Relaxed structures from a DFT study of these cases:
- an O vacancy with added N near the interface of amorphous Al2O3 on amorphous In3GaZn2O8
- an O vacancy near the interface of amorphous Al2O3 on amorphous In3GaZn2O8

They can include metastable forms and reference structures, such as a clean host or a free molecule. Learned potentials proposed many of the starting structures, and made any amorphous part.

A periodic cell (Al52Ga10In30NO157Zn20, charge +4, net moment 1 μB), relaxed in r2SCAN:
270
Lattice="11 0 0 0 11 0 0 0 26.1985" pbc="T T T"
In 8.313 3.455 0.328
O 9.81 4.872 0.255
O 0.809 7.594 0.337
N 0.143 8.784 0.409
In 2.573 3.74 0.456
O 5.655 7.017 0.579
O 7.386 9.143 0.635
Zn 3.518 0.284 0.708
Zn 7.338 0.017 1.101
O 6.022 3.173 1.115
Ga 5.851 5.178 1.075
In 3.647 7.403 1.067
O 3.915 5.169 1.409
In 0.054 5.896 1.503
Zn 0.042 2.478 1.565
O 3.077 9.553 1.607
O 3.217 2 1.806
O 9.188 2.349 1.83
Zn 1.161 9.83 1.791
O 1.093 4.037 2.189
O 9.603 7.25 2.242
O 0.727 0.739 2.369
In 7.744 8.126 2.434
O 5.718 10.979 2.403
In 5.36 1.978 2.654
O 6.798 5.893 2.669
O 8.546 10.38 2.689
O 3.963 7.359 3.13
Zn 3.759 4.671 3.237
Ga 2.24 1.522 3.349
Ga 10.169 10.972 3.344
O 0.752 6.51 3.509
O 0.208 9.414 3.531
In 4.213 9.579 3.453
Zn 8.913 2.62 3.722
O 7.144 1.909 3.92
O 6.184 8.776 3.86
O 4.744 3.321 4.007
Ga 10.301 7.695 3.953
O 3.356 0.349 4.246
Zn 8.135 5.471 4.152
In 0.768 4.471 4.306
In 7.149 10.735 4.314
In 5.675 6.753 4.413
Zn 2.428 7.114 4.38
O 9.624 4.298 4.496
O 10.036 1.259 4.592
O 8.467 7.386 4.578
O 1.679 2.579 4.74
O 2.815 5.255 4.772
O 2.908 8.792 5.189
O 6.636 5.062 5.441
Zn 1.103 9.505 5.361
In 6.195 2.898 5.554
O 8.634 10.091 5.696
O 10.81 8.038 5.757
O 6.061 0.439 5.938
Zn 4.101 0.648 6.056
O 4.915 6.934 6.308
Zn 1.219 1.594 6.386
O 4.364 2.557 6.546
In 2.849 4.147 6.541
O 0.741 4.906 6.453
In 9.376 0.815 6.569
In 8.751 8.213 6.647
O 7.992 2.799 6.67
In 9.633 4.212 6.724
O 0.723 10.73 6.808
Zn 0.395 6.703 7.076
O 10.602 2.367 7.153
Zn 5.836 5.5 7.246
In 3.79 8.384 7.178
O 9.391 6.27 7.396
O 4.165 10.419 7.633
O 2.096 2.608 7.814
O 1.741 7.912 7.842
O 7.073 8.636 7.846
In 6.421 10.717 7.919
O 4.098 4.768 8.128
Ga 0.819 9.574 8.265
O 8.357 0.55 8.372
In 4.021 2.51 8.693
In 7.706 2.765 8.805
O 6.775 4.843 8.819
O 10.102 9.082 8.754
O 5.931 1.662 8.869
O 9.492 3.949 9.027
In 0.391 2.922 9.126
Zn 8.552 5.685 9.118
O 4.333 8.097 9.243
Zn 2.239 7.586 9.836
In 6.527 8.144 9.82
O 1.817 9.674 9.821
O 10.923 1.07 9.937
In 3.981 10.149 9.909
O 3.319 1.115 10.106
In 4.766 5.234 10.078
O 6.151 10.199 10.097
In 9.176 0.048 10.208
O 8.471 7.182 10.334
Ga 10.125 8.043 10.323
O 1.825 3.725 10.37
O 0.496 6.886 10.553
Zn 1.52 0.401 10.704
O 4.656 3.268 10.688
O 7.986 1.782 10.813
Zn 5.937 1.633 10.888
O 3.161 6.352 11.049
O 5.98 6.543 11.112
Ga 3.015 2.742 11.544
O 9.812 9.507 11.502
In 1.382 5.291 11.779
O 3.735 9.581 12.022
Zn 7.822 6.463 12.121
O 2.026 1.329 12.298
In 8.948 2.85 12.283
O 10.692 3.93 12.329
In 4.458 7.507 12.3
O 7.795 4.606 12.589
O 5.351 1.233 12.663
O 6.224 8.566 12.717
O 2.895 4.093 12.81
Zn 5.521 10.345 12.848
O 9.996 1.256 13.289
Ga 9.914 8.987 13.297
O 8.699 7.586 13.476
Ga 0.806 1.456 13.609
O 0.633 8.446 13.711
In 2.466 9.522 13.681
O 0.832 5.716 13.87
Al 10.885 4.282 14.041
O 3.384 7.576 14.019
Ga 5.895 2.063 14.183
O 7.755 2.453 14.286
O 5.652 3.894 14.319
Al 7.452 4.316 14.297
Zn 3.813 4.509 14.355
O 1.359 0.031 14.623
In 7.137 8.51 14.601
O 0.863 2.955 14.668
O 6.392 10.493 14.683
O 9.415 9.927 14.834
O 9.383 4.564 14.928
Al 0.763 7.108 14.878
In 9.128 1.049 15.239
O 7.247 5.78 15.361
O 10.23 7.27 15.819
O 3.061 9.427 15.763
O 5.275 1.606 15.913
O 4.053 5.801 15.912
Al 8.967 6.013 15.919
Al 3.63 7.67 15.862
O 5.61 7.734 15.98
O 2.995 3.557 16.242
O 1.907 6.875 16.175
Al 6.149 0.09 16.301
Al 9.796 8.962 16.308
Al 1.826 10.586 16.317
Al 1.189 2.698 16.401
Al 5.759 5.911 16.426
O 8.104 8.473 16.634
O 10.357 2.122 16.651
Al 2.412 5.229 16.712
O 7.829 0.439 16.812
O 1.973 1.229 16.947
Al 4.552 2.919 16.919
O 0.285 9.766 16.967
O 0.649 4.314 17.089
O 5.738 4.23 17.241
Al 9.749 3.597 17.441
O 5.509 9.892 17.423
O 8.887 5.185 17.486
Al 6.558 8.323 17.502
O 8.031 2.92 17.862
O 3.845 7.782 17.896
O 6.641 6.451 17.996
Al 7.273 4.513 18.12
O 2.598 10.337 18.239
Al 4.081 9.448 18.344
Al 7.942 1.262 18.373
O 4.21 2.075 18.416
O 2.541 5.34 18.483
Al 2.537 1.231 18.734
Al 0.846 9.682 18.695
O 1.47 2.676 19.009
Al 1.048 4.436 19.011
Al 2.715 6.997 18.995
O 6.492 0.653 19.195
O 10.173 3.554 19.244
O 1.347 8.056 19.164
O 6.863 8.609 19.257
O 10.189 9.15 19.345
O 9.353 0.952 19.413
O 0.001 5.803 19.436
O 0.801 0.285 19.606
Al 10.902 1.939 19.62
Al 7.246 6.89 19.702
Al 5.081 1.609 19.911
O 7.54 4.795 19.89
Al 10.704 7.492 19.923
Al 9.427 5.118 20.035
O 8.943 6.891 20.139
O 4.561 9.415 20.151
Al 6.427 10.055 20.288
Al 9.536 10.427 20.323
O 3.39 0.969 20.416
O 3.389 6.856 20.631
O 5.933 6.443 20.849
O 5.9 2.903 20.927
O 8.012 10.274 21.097
O 1.673 4.568 21.176
Al 6.155 4.704 21.288
Al 4.87 7.838 21.276
O 5.592 0.406 21.411
O 0.42 1.994 21.367
Al 0.996 0.274 21.458
Al 3.852 10.569 21.466
O 0.382 7.344 21.587
O 2.146 9.911 21.552
O 9.787 4.768 21.787
Al 2.991 5.588 21.773
O 10.492 10.425 21.801
O 6.219 8.82 21.982
Al 6.466 1.743 22.205
Al 1.372 3.157 22.221
O 4.39 4.609 22.23
Al 1.809 8.271 22.327
Al 0.265 5.707 22.474
O 8.174 2.048 22.596
O 3.687 8.282 22.609
Al 7.644 9.549 22.645
Al 8.767 3.742 22.813
O 7.251 4.719 22.781
O 2.802 2.432 23.082
O 2.025 6.363 23.108
O 4.036 10.879 23.318
O 1.087 0.524 23.372
Al 4.227 3.4 23.505
O 0.602 4.104 23.452
O 9.099 8.937 23.461
Al 10.632 9.967 23.498
O 5.673 2.367 23.682
O 7.128 10.939 23.721
Al 2.742 0.826 23.926
O 0.897 8.709 23.858
O 5.342 6.465 23.961
Al 6.812 5.683 24.211
O 10.605 6.337 24.174
Al 4.316 7.796 24.153
Al 8.416 1.263 24.25
Al 5.458 10.721 24.386
O 9.282 3.316 24.462
O 9.946 0.373 24.618
Al 9.456 7.615 24.576
Al 1.408 6.912 24.802
O 7.81 7.058 24.86
O 5.421 9.027 24.86
Al 0.502 1.153 25.005
Al 10.862 4.303 25.068
O 4.114 3.411 25.278
O 3.043 7.519 25.318
O 2.123 0.625 25.57
Al 5.696 2.453 25.605
O 6.76 4.618 25.615
O 5.03 0.748 25.761
O 7.48 1.617 25.752
O 0.546 2.705 25.833
O 1.352 5.284 25.802
Al 6.603 8.062 25.755
O 10.041 8.765 25.916

A periodic cell (Al52Ga10In30NO157Zn20, charge +2, net moment 1 μB), relaxed in r2SCAN:
270
Lattice="11 0 0 0 11 0 0 0 26.1985" pbc="T T T"
N 0.033 10.011 0.117
O 9.927 4.71 0.281
In 8.295 3.45 0.414
O 7.359 9.152 0.491
In 2.65 3.625 0.557
Zn 3.514 0.179 0.711
O 5.678 7.105 0.7
O 1.334 7.298 0.715
Zn 7.337 10.981 1.04
O 6.063 3.194 1.122
Ga 5.869 5.229 1.083
In 3.555 7.328 1.077
O 3.959 5.129 1.437
In 0.068 5.88 1.52
Zn 1.106 9.173 1.504
Zn 0.034 2.464 1.576
O 3.117 9.468 1.609
O 3.269 1.942 1.84
O 9.171 2.31 1.876
O 1.122 4.018 2.207
O 9.568 7.222 2.217
In 7.679 8.067 2.241
O 0.755 0.819 2.41
O 5.751 10.96 2.41
In 5.389 1.962 2.633
O 8.579 10.327 2.631
O 6.846 5.842 2.671
O 3.984 7.271 3.187
Ga 10.276 10.902 3.153
Zn 3.828 4.699 3.285
Ga 2.239 1.453 3.362
O 0.242 9.299 3.436
In 4.227 9.521 3.419
O 0.668 6.44 3.619
Zn 8.964 2.492 3.771
O 6.226 8.736 3.782
O 7.157 1.874 3.925
Ga 10.242 7.668 3.947
O 4.751 3.277 4.018
Zn 8.155 5.379 4.128
O 3.346 0.269 4.262
In 0.776 4.405 4.312
In 7.197 10.694 4.257
In 5.744 6.751 4.413
Zn 2.395 7.071 4.354
O 9.632 4.201 4.52
O 10.027 1.051 4.572
O 8.453 7.28 4.606
O 1.725 2.538 4.787
O 2.811 5.219 4.801
O 2.886 8.732 5.21
Zn 1.086 9.478 5.278
O 6.639 5.012 5.436
In 6.202 2.844 5.547
O 10.764 8.054 5.775
O 8.502 10.013 5.791
O 6.064 0.385 5.902
Zn 4.118 0.586 6.031
O 5.015 6.951 6.328
Zn 1.23 1.534 6.393
In 2.852 4.061 6.518
O 0.736 4.841 6.483
In 9.441 0.678 6.559
O 4.374 2.491 6.556
In 8.694 8.104 6.614
O 7.984 2.771 6.683
In 9.634 4.15 6.724
O 0.708 10.667 6.795
Zn 0.392 6.663 7.006
O 10.597 2.292 7.156
Zn 5.854 5.451 7.231
In 3.782 8.329 7.162
O 9.394 6.214 7.41
O 4.189 10.363 7.629
O 2.103 2.546 7.835
O 1.729 7.846 7.853
O 7.094 8.579 7.894
In 6.463 10.661 7.864
O 4.107 4.725 8.108
Ga 0.823 9.506 8.247
O 8.379 0.522 8.366
In 4.045 2.469 8.688
In 7.725 2.708 8.797
O 6.777 4.81 8.835
O 10.116 9.106 8.837
O 5.948 1.608 8.866
O 9.499 3.905 9.046
In 0.401 2.892 9.117
Zn 8.557 5.645 9.127
O 4.326 8.046 9.246
Zn 2.251 7.545 9.835
In 6.534 8.115 9.843
O 1.836 9.654 9.798
In 3.997 10.116 9.87
O 10.927 1.08 10.011
O 3.342 1.084 10.114
In 4.785 5.21 10.054
O 6.155 10.169 10.094
In 9.205 0 10.186
O 1.819 3.704 10.384
O 8.491 7.141 10.358
Ga 10.136 8.021 10.366
O 0.516 6.879 10.609
Zn 1.544 0.375 10.696
O 4.665 3.246 10.683
O 7.999 1.741 10.822
Zn 5.949 1.58 10.874
O 3.173 6.306 11.053
O 5.987 6.512 11.128
Ga 3.027 2.725 11.54
O 9.797 9.487 11.539
In 1.387 5.261 11.803
O 3.732 9.559 12.005
Zn 7.832 6.443 12.138
O 2.036 1.316 12.299
In 8.96 2.831 12.276
In 4.456 7.485 12.29
O 10.693 3.926 12.372
O 7.807 4.589 12.603
O 5.351 1.229 12.66
O 6.215 8.56 12.718
O 2.894 4.059 12.829
Zn 5.5 10.338 12.839
O 10.005 1.263 13.318
Ga 9.901 8.986 13.326
O 8.685 7.578 13.505
Ga 0.824 1.46 13.617
O 0.62 8.428 13.711
In 2.457 9.5 13.658
O 0.842 5.696 13.908
O 3.378 7.559 14.007
Al 10.885 4.267 14.089
Ga 5.892 2.065 14.18
O 7.753 2.449 14.296
O 5.648 3.896 14.319
Al 7.454 4.308 14.311
Zn 3.797 4.503 14.377
O 1.349 0.001 14.596
In 7.121 8.523 14.604
O 0.851 2.931 14.71
O 6.362 10.497 14.682
Al 0.747 7.107 14.89
O 9.399 9.937 14.852
O 9.371 4.569 14.954
In 9.154 1.081 15.267
O 7.232 5.776 15.372
O 3.073 9.428 15.734
O 10.216 7.283 15.826
O 5.261 1.625 15.913
O 4.034 5.807 15.913
Al 8.949 6.032 15.928
Al 3.621 7.669 15.853
O 5.6 7.736 15.974
O 1.898 6.907 16.182
Al 6.138 0.111 16.298
O 2.978 3.579 16.256
Al 9.786 8.972 16.326
Al 1.835 10.583 16.29
Al 5.738 5.913 16.432
Al 1.182 2.719 16.469
O 8.089 8.481 16.64
O 10.354 2.151 16.713
Al 2.345 5.241 16.718
O 7.815 0.475 16.799
O 1.991 1.224 16.897
Al 4.535 2.94 16.924
O 0.29 9.774 16.942
O 0.615 4.38 17.034
O 5.729 4.244 17.255
O 5.502 9.905 17.409
Al 9.784 3.676 17.463
O 8.882 5.245 17.512
Al 6.537 8.329 17.5
O 8.04 2.981 17.855
O 3.838 7.797 17.882
O 6.614 6.467 18.005
Al 7.267 4.555 18.142
O 2.592 10.342 18.199
Al 7.916 1.324 18.348
Al 4.07 9.463 18.323
O 4.173 2.104 18.414
O 2.531 5.364 18.475
Al 2.501 1.234 18.71
Al 0.844 9.711 18.676
O 1.424 2.703 18.862
Al 2.703 7.022 18.985
O 6.455 0.729 19.153
Al 1.115 4.466 19.172
O 1.341 8.09 19.164
O 9.341 0.979 19.346
O 10.165 3.605 19.283
O 6.821 8.633 19.25
O 10.172 9.178 19.281
O 0.824 0.335 19.536
O 0.027 5.84 19.471
Al 10.883 1.962 19.567
Al 7.23 6.919 19.715
Al 5.04 1.679 19.923
O 7.531 4.846 19.915
Al 10.705 7.534 19.93
Al 9.432 5.182 20.048
O 8.939 6.949 20.088
O 4.515 9.461 20.119
Al 9.476 10.451 20.24
Al 6.371 10.105 20.256
O 3.322 1.032 20.407
O 3.394 6.849 20.599
O 5.932 6.5 20.885
O 5.822 2.973 20.976
O 7.962 10.328 21.036
O 1.802 4.472 21.058
Al 4.824 7.889 21.238
O 5.535 0.467 21.341
O 0.437 2.045 21.294
Al 1.002 0.323 21.434
Al 6.134 4.765 21.362
O 2.135 9.932 21.51
Al 3.811 10.639 21.451
O 0.334 7.408 21.613
O 10.466 10.506 21.657
O 9.743 4.939 21.823
Al 2.949 5.623 21.78
O 6.146 8.915 21.946
Al 6.441 1.736 22.236
Al 1.326 3.203 22.223
O 4.41 4.782 22.38
Al 1.726 8.358 22.405
O 8.148 2.163 22.493
O 3.648 8.25 22.598
Al 7.572 9.656 22.614
Al 0.146 5.884 22.666
Al 8.765 3.817 22.79
O 7.259 4.814 22.828
O 2.767 2.558 23.112
O 1.949 6.335 23.11
O 1.042 0.558 23.345
O 3.981 10.998 23.279
O 0.454 4.144 23.4
O 9.019 9.011 23.373
Al 10.512 10.112 23.351
O 7.011 0.116 23.575
Al 4.22 3.47 23.559
O 5.656 2.423 23.69
O 0.76 8.927 23.779
Al 2.647 0.928 23.903
Al 4.352 7.896 24.134
Al 8.44 1.461 24.196
O 5.694 6.823 24.199
Al 7.045 5.787 24.297
O 9.827 0.432 24.407
O 9.207 3.291 24.438
O 10.72 6.554 24.355
Al 5.395 10.842 24.372
Al 9.609 7.918 24.669
O 5.345 9.177 24.876
Al 1.514 6.641 25.023
O 8.041 7.125 24.993
Al 10.905 3.981 25.109
O 3.136 7.358 25.221
Al 0.432 0.682 25.286
O 4.17 3.463 25.325
O 2.235 0.619 25.555
Al 5.711 2.462 25.623
Al 6.534 8.023 25.62
O 7.478 1.665 25.72
O 6.842 4.721 25.678
O 1.425 4.946 25.686
O 5.05 0.791 25.812
O 0.407 2.398 25.84
O 10.106 9.126 25.906

A periodic cell (Al52Ga10In30NO157Zn20, charge +3), relaxed in r2SCAN:
270
Lattice="11 0 0 0 11 0 0 0 26.1985" pbc="T T T"
N 0.025 9.941 0.166
O 9.954 4.707 0.302
In 8.306 3.451 0.419
O 7.54 9.176 0.402
In 2.701 3.671 0.603
Zn 3.51 0.193 0.731
O 5.805 7.189 0.73
O 1.349 7.316 0.71
O 6.07 3.211 1.105
Ga 5.93 5.265 1.091
In 3.624 7.361 1.082
Zn 7.365 10.98 1.055
O 4.024 5.185 1.428
In 0.069 5.907 1.534
Zn 0.056 2.49 1.591
Zn 1.151 9.137 1.645
O 3.129 9.47 1.628
O 3.275 1.946 1.826
O 9.191 2.304 1.868
O 1.147 4.035 2.205
O 9.574 7.273 2.219
In 7.648 8.038 2.182
O 0.763 0.802 2.39
O 5.768 10.965 2.362
In 5.41 1.967 2.627
O 8.61 10.353 2.622
O 6.879 5.842 2.688
O 4.027 7.27 3.196
Ga 10.285 10.926 3.2
Zn 3.912 4.779 3.304
Ga 2.249 1.459 3.356
In 4.25 9.529 3.443
O 0.248 9.311 3.457
O 0.671 6.46 3.613
O 6.258 8.756 3.747
Zn 8.969 2.506 3.765
O 7.168 1.867 3.922
O 4.78 3.302 3.994
Ga 10.222 7.671 3.971
O 3.388 0.294 4.24
Zn 8.175 5.374 4.161
In 0.799 4.417 4.312
In 7.229 10.69 4.26
Zn 2.416 7.078 4.357
O 9.655 4.202 4.517
In 5.82 6.793 4.455
O 10.049 1.091 4.588
O 8.445 7.273 4.647
O 1.73 2.536 4.773
O 2.824 5.227 4.795
O 2.908 8.747 5.197
Zn 1.099 9.466 5.309
In 6.212 2.851 5.543
O 6.651 5.015 5.452
O 10.78 8.045 5.777
O 8.562 10.011 5.764
O 6.075 0.358 5.894
Zn 4.131 0.594 6.032
O 5.027 6.962 6.339
Zn 1.235 1.539 6.387
O 4.386 2.499 6.544
In 2.862 4.073 6.522
O 0.75 4.844 6.476
In 9.435 0.697 6.571
O 7.997 2.76 6.675
In 9.648 4.152 6.731
In 8.733 8.128 6.667
O 0.719 10.673 6.798
Zn 0.405 6.659 7.027
O 10.609 2.297 7.158
Zn 5.856 5.453 7.245
In 3.792 8.339 7.172
O 9.413 6.211 7.423
O 4.184 10.375 7.63
O 2.111 2.551 7.825
O 1.744 7.854 7.844
O 7.096 8.593 7.901
In 6.451 10.667 7.879
O 4.112 4.731 8.11
Ga 0.823 9.51 8.249
O 8.373 0.517 8.371
In 4.042 2.469 8.686
In 7.719 2.713 8.796
O 6.781 4.803 8.84
O 10.11 9.063 8.789
O 5.943 1.612 8.862
O 9.5 3.897 9.043
In 0.403 2.88 9.12
Zn 8.562 5.638 9.134
O 4.329 8.057 9.253
Zn 2.247 7.545 9.835
O 1.825 9.646 9.803
In 6.531 8.123 9.854
In 3.987 10.121 9.879
O 10.922 1.055 9.984
O 3.329 1.086 10.113
In 4.781 5.206 10.063
O 6.149 10.18 10.103
In 9.183 0.012 10.204
Ga 10.129 8.012 10.345
O 1.814 3.698 10.382
O 8.482 7.138 10.357
O 0.509 6.872 10.594
Zn 1.532 0.366 10.704
O 4.659 3.241 10.682
O 7.986 1.747 10.822
Zn 5.94 1.583 10.877
O 3.166 6.304 11.051
O 5.98 6.513 11.131
Ga 3.02 2.716 11.537
O 9.791 9.48 11.518
In 1.376 5.257 11.796
O 3.717 9.562 12.006
Zn 7.822 6.436 12.136
O 2.021 1.313 12.3
In 8.941 2.833 12.282
In 4.444 7.487 12.288
O 10.675 3.927 12.367
O 7.794 4.588 12.618
O 5.333 1.232 12.663
O 6.203 8.566 12.711
O 2.881 4.054 12.823
Zn 5.483 10.341 12.838
O 9.99 1.26 13.311
Ga 9.886 8.979 13.31
O 8.67 7.574 13.5
Ga 0.807 1.463 13.614
O 0.604 8.43 13.708
In 2.441 9.504 13.655
O 0.827 5.696 13.901
O 3.364 7.563 14.004
Al 10.866 4.271 14.082
Ga 5.873 2.057 14.188
O 7.736 2.442 14.303
O 5.632 3.888 14.332
Al 7.435 4.3 14.322
Zn 3.787 4.497 14.366
O 1.331 0.005 14.595
In 7.105 8.523 14.598
O 0.836 2.938 14.706
O 6.341 10.495 14.683
O 9.376 9.929 14.839
Al 0.734 7.105 14.883
O 9.364 4.56 14.979
In 9.134 1.068 15.258
O 7.217 5.766 15.383
O 3.058 9.429 15.736
O 10.204 7.277 15.822
Al 3.606 7.67 15.845
O 5.241 1.619 15.926
O 4.019 5.803 15.905
Al 8.932 6.033 15.937
O 5.585 7.731 15.975
O 1.884 6.903 16.177
Al 6.118 0.104 16.299
O 2.959 3.573 16.262
Al 9.768 8.964 16.31
Al 1.815 10.582 16.284
Al 5.72 5.908 16.433
Al 1.164 2.716 16.458
O 8.075 8.467 16.637
O 10.334 2.148 16.7
Al 2.358 5.246 16.709
O 7.797 0.464 16.799
O 1.966 1.222 16.9
Al 4.512 2.931 16.937
O 0.27 9.765 16.934
O 0.604 4.371 17.067
O 5.696 4.242 17.27
Al 9.738 3.663 17.439
O 5.488 9.898 17.415
O 8.861 5.246 17.523
Al 6.523 8.322 17.498
O 8.007 2.98 17.84
O 3.818 7.786 17.882
O 6.595 6.462 18.014
Al 7.241 4.556 18.145
O 2.572 10.335 18.196
Al 7.889 1.325 18.338
Al 4.047 9.454 18.311
O 4.141 2.092 18.432
O 2.513 5.363 18.474
Al 2.473 1.226 18.706
Al 0.822 9.695 18.66
O 1.412 2.7 18.884
Al 2.686 7.016 18.991
Al 1.048 4.468 19.065
O 6.428 0.733 19.152
O 1.327 8.088 19.185
O 9.322 0.987 19.33
O 10.143 3.602 19.261
O 6.803 8.629 19.252
O 10.153 9.168 19.284
O 0.805 0.327 19.513
O 10.998 5.843 19.458
Al 10.864 1.967 19.563
Al 7.214 6.918 19.721
Al 5.009 1.673 19.936
O 7.514 4.833 19.921
Al 10.684 7.527 19.938
Al 9.413 5.173 20.042
O 8.918 6.941 20.119
O 4.489 9.455 20.117
Al 6.346 10.113 20.227
Al 9.449 10.457 20.212
O 3.267 1.006 20.434
O 3.388 6.85 20.604
O 5.923 6.495 20.901
O 5.807 2.963 20.985
O 7.935 10.343 21.013
O 1.75 4.522 21.122
Al 4.81 7.887 21.235
O 5.507 0.463 21.342
O 0.443 2.034 21.292
Al 1.019 0.321 21.373
Al 6.137 4.755 21.362
Al 3.795 10.61 21.462
O 0.32 7.372 21.627
O 2.101 9.906 21.571
O 10.453 10.554 21.618
O 9.762 4.894 21.811
Al 2.964 5.626 21.788
O 6.122 8.917 21.949
Al 6.435 1.727 22.236
Al 1.343 3.182 22.219
O 4.405 4.769 22.394
Al 1.688 8.317 22.438
O 8.148 2.152 22.5
Al 0.21 5.79 22.615
O 3.646 8.248 22.619
Al 7.536 9.686 22.588
Al 8.772 3.802 22.789
O 7.269 4.802 22.827
O 2.766 2.51 23.127
O 1.974 6.361 23.127
O 9.005 9.102 23.339
Al 10.484 10.218 23.305
O 3.966 10.963 23.288
O 0.999 0.535 23.369
O 0.482 4.102 23.417
O 6.996 0.136 23.564
Al 4.213 3.45 23.564
O 5.654 2.415 23.696
O 0.572 8.883 23.795
Al 2.632 0.88 23.912
Al 4.396 7.902 24.14
Al 8.415 1.475 24.211
O 5.742 6.835 24.234
Al 7.099 5.797 24.283
O 10.768 6.468 24.332
O 9.212 3.288 24.447
Al 9.722 7.889 24.414
Al 5.389 10.85 24.37
O 9.801 0.432 24.479
O 8.138 7.157 24.868
O 5.393 9.186 24.88
Al 1.567 6.592 25.035
Al 10.922 3.999 25.12
O 3.174 7.366 25.234
Al 0.424 0.745 25.257
O 4.176 3.471 25.329
O 2.185 0.492 25.556
Al 5.697 2.451 25.63
Al 6.637 8.051 25.566
O 7.459 1.667 25.727
O 6.916 4.795 25.712
O 1.464 4.932 25.696
O 5.003 0.799 25.794
O 0.432 2.412 25.846
O 10.255 9.079 25.94
